Relaxed structures: Pnnm OsP2(101) on F-43m GaAs(100)

1 cell of OsP2(101) on 2 of GaAs(100), with [010] along [001]; the film is strained by −3.8% and −4.2% in the plane and +0.3% along its normal. The learned potential PET-MAD placed the film on the substrate, for up to three pairs of terminations. DFT then relaxed up to 6 Å on each side of the interface, with the rest of the substrate held and the rest of the film rigid, and the same atoms of each slab alone.

The interface (16 As, 16 Ga, 18 Os and 36 P atoms), relaxed in r2SCAN+rVV10:
86
Lattice="3.9949 3.9949 0 -3.9949 3.9949 0 0 0 60.48" pbc="T T F"
As 0.002 5.972 7.708
Ga -1.498 5.989 9.493
Ga 1.494 5.989 9.5
As -1.999 3.994 10.819
As 1.998 3.991 10.821
Ga 0 0.022 12.253
Ga -0.001 3.974 12.252
As 0 1.998 13.667
As 0 5.992 13.667
Ga -1.998 1.998 15.08
Ga 1.998 1.998 15.08
As -1.998 3.995 16.492
As 1.997 3.995 16.492
Ga 0 0 17.905
Ga 0 3.995 17.905
As 0 1.998 19.317
As 0 5.992 19.317
Ga -1.998 1.998 20.73
Ga 1.998 1.998 20.73
As -1.998 3.995 22.142
As 1.997 3.995 22.142
Ga 0 0 23.554
Ga 0 3.995 23.554
As 0.005 1.989 24.915
As -0.005 6.009 24.993
Ga -1.936 2.067 26.361
Ga -2.057 5.903 26.384
As 1.86 4.009 27.626
As -1.881 3.983 27.921
Ga -0.144 7.804 28.942
Ga 0.271 4.389 29.522
As 0.119 1.997 29.878
P -0.265 7.074 31.227
P -1.342 2.071 31.554
Os 0.691 5.068 31.986
Os 0.724 1.042 32.157
P 1.768 3.09 32.221
P -1.255 4.029 32.441
P 0.698 6.037 34.072
P -0.271 1.051 34.163
Os -2.24 4.003 34.608
Os 1.75 4.013 34.576
P -0.222 3.013 35.038
P -1.244 5.993 35.024
P -3.267 4.035 36.724
P 1.716 5.032 36.717
Os -1.251 3.012 37.16
Os 2.744 3.013 37.159
P 0.766 1.996 37.596
P -0.226 4.986 37.602
P -2.272 3.039 39.272
P 2.712 4.037 39.265
Os -0.256 2.016 39.708
Os -0.256 6.012 39.708
P -2.234 4.996 40.144
P 0.77 3.991 40.15
P -1.276 2.044 41.82
P -0.288 7.036 41.813
Os 0.74 1.021 42.256
Os 0.74 5.017 42.256
P 1.765 2.995 42.698
P -1.238 4 42.692
P -0.281 1.048 44.368
P 0.708 6.04 44.361
Os -2.26 4.02 44.804
Os 1.735 4.021 44.804
P -0.243 3.005 45.24
P -1.234 5.995 45.246
P -3.28 4.048 46.916
P 1.704 5.045 46.909
Os -1.264 3.025 47.352
Os 2.731 3.026 47.352
P 0.753 2.009 47.788
P -0.239 4.999 47.794
P -2.298 3.059 49.46
P 2.7 4.059 49.459
Os -0.296 2.052 49.868
Os -0.287 6.052 49.865
P 0.735 4.025 50.324
P -2.262 5.027 50.322
P -1.245 1.983 52.203
P -0.217 7.005 52.198
Os 0.824 1.035 52.34
Os 0.734 4.936 52.343
P 1.752 3.019 52.889
P -1.252 4.012 52.88

The strained slab of Pnnm OsP2(101) alone (18 Os and 36 P atoms), relaxed in r2SCAN+rVV10:
54
Lattice="3.9949 3.9949 0 -3.9949 3.9949 0 0 0 34.56" pbc="T T F"
P -1.355 2.149 6.517
P -0.379 7.118 6.533
Os 0.556 1.12 7.091
Os 0.65 5.205 7.094
P 1.618 3.127 7.361
P -1.361 4.145 7.355
P -0.331 1.093 9.144
P 0.673 6.094 9.145
Os -2.293 4.072 9.627
Os 1.69 4.06 9.625
P -0.288 3.054 10.051
P -1.287 6.049 10.053
P -3.324 4.098 11.749
P 1.66 5.095 11.742
Os -1.308 3.075 12.185
Os 2.687 3.076 12.185
P 0.709 2.059 12.621
P -0.282 5.049 12.627
P -2.328 3.102 14.297
P 2.655 4.099 14.29
Os -0.312 2.079 14.733
Os -0.312 6.075 14.733
P 0.713 4.054 15.175
P -2.29 5.059 15.169
P -1.333 2.107 16.845
P -0.344 7.099 16.838
Os 0.683 1.084 17.281
Os 0.683 5.08 17.281
P 1.709 3.058 17.723
P -1.295 4.063 17.717
P -0.337 1.111 19.393
P 0.651 6.103 19.386
Os -2.316 4.083 19.829
Os 1.679 4.084 19.829
P -0.299 3.068 20.266
P -1.291 6.058 20.271
P -3.337 4.11 21.942
P 1.647 5.108 21.934
Os -1.321 3.088 22.378
Os 2.674 3.088 22.377
P 0.696 2.072 22.814
P -0.295 5.062 22.82
P -2.354 3.122 24.485
P 2.643 4.122 24.484
Os -0.353 2.115 24.893
Os -0.344 6.115 24.89
P 0.678 4.088 25.349
P -2.319 5.09 25.347
P -1.301 2.046 27.228
P -0.274 7.068 27.223
Os 0.767 1.098 27.365
Os 0.677 4.999 27.368
P 1.695 3.082 27.914
P -1.308 4.075 27.906

The interface (16 As, 16 Ga, 18 Os and 36 P atoms), relaxed in r2SCAN+rVV10:
86
Lattice="3.9949 3.9949 0 -3.9949 3.9949 0 0 0 57.6" pbc="T T F"
Ga -3.994 3.994 7.006
As -0.006 2.286 7.101
As -0.003 5.702 7.101
Ga 1.994 1.995 8.609
Ga 1.993 5.991 8.608
As -2 3.992 10.056
As 1.999 3.991 10.055
Ga 0 0 11.464
Ga 0 3.995 11.464
As 0 1.998 12.876
As 0 5.992 12.876
Ga -1.998 1.998 14.289
Ga 1.998 1.998 14.289
As -1.998 3.995 15.701
As 1.997 3.995 15.701
Ga 0 0 17.114
Ga 0 3.995 17.114
As 0 1.998 18.526
As 0 5.992 18.526
Ga -1.998 1.998 19.938
Ga 1.998 1.998 19.938
As -1.998 3.995 21.351
As 1.997 3.995 21.351
Ga 0 4.015 22.748
Ga -0.002 7.985 22.773
As 0.034 2.023 24.157
As 0.041 5.98 24.185
Ga 2.018 2.034 25.59
Ga -1.925 2.057 25.604
As -2.503 3.993 26.965
As 1.865 4.033 26.973
Ga -0.289 4.793 27.798
P 2.742 4.099 29.194
P -2.257 3.188 29.273
Os -0.276 2.144 29.855
Os -0.209 6.15 29.851
P 0.785 4.115 30.219
P -2.216 5.171 30.227
P -1.186 2.172 31.915
P -0.204 7.175 31.918
Os 0.836 1.146 32.395
Os 0.833 5.14 32.376
P 1.855 3.124 32.844
P -1.14 4.134 32.839
P -0.196 1.183 34.527
P 0.793 6.175 34.52
Os -2.175 4.155 34.963
Os 1.82 4.156 34.963
P -0.158 3.139 35.399
P -1.149 6.13 35.405
P -3.195 4.182 37.075
P 1.788 5.18 37.068
Os -1.179 3.16 37.511
Os 2.816 3.16 37.511
P 0.838 2.144 37.947
P -0.154 5.134 37.953
P -2.2 3.187 39.623
P 2.784 4.184 39.616
Os -0.184 2.164 40.059
Os -0.184 6.16 40.059
P 0.842 4.138 40.501
P -2.162 5.143 40.495
P -1.204 2.191 42.172
P -0.216 7.184 42.164
Os 0.812 1.169 42.607
Os 0.812 5.164 42.607
P 1.837 3.143 43.05
P -1.166 4.148 43.044
P -0.209 1.196 44.72
P 0.78 6.188 44.712
Os -2.188 4.168 45.156
Os 1.807 4.169 45.155
P -0.171 3.152 45.592
P -1.162 6.142 45.598
P -3.221 4.202 47.263
P 1.776 5.203 47.262
Os -1.22 3.196 47.671
Os 2.784 3.201 47.668
P 0.809 2.175 48.125
P -0.189 5.168 48.127
P -2.168 3.127 50.006
P 2.854 4.153 50.001
Os -0.1 2.179 50.143
Os -0.19 6.08 50.146
P 0.828 4.162 50.692
P -2.175 5.155 50.684
